Relaxed structures from a DFT study of gaseous WF(NH2); name: amidofluorotungsten

They can include metastable forms and fragments. An ion may have rearranged or come apart. Learned potentials proposed many of the starting structures.

The neutral form of WF(NH2) (1 F, 2 H, 1 N and 1 W atoms, triplet), relaxed in ωB97X-D3(BJ):
5
pbc="F F F"
W 0.989 0.149 -0.267
F 2.587 -0.595 -0.829
N -0.834 0.06 0.25
H -1.57 -0.616 0.373
H -1.173 1.001 0.474

The cation of WF(NH2) (1 F, 2 H, 1 N and 1 W atoms, charge +1, quartet), relaxed in ωB97X-D3(BJ):
5
pbc="F F F"
W 1.022 0.335 -0.277
F 2.378 -0.747 -0.8
N -0.76 0.133 0.245
H -1.346 -0.693 0.34
H -1.294 0.973 0.492

The anion of WF(NH2) (1 F, 2 H, 1 N and 1 W atoms, charge -1, quartet), relaxed in ωB97X-D3(BJ):
5
pbc="F F F"
W -0.331 -0.727 0.659
F -0.945 -2.113 1.916
N 0.3 0.671 -0.608
H 0.638 1.591 -0.349
H 0.338 0.577 -1.617
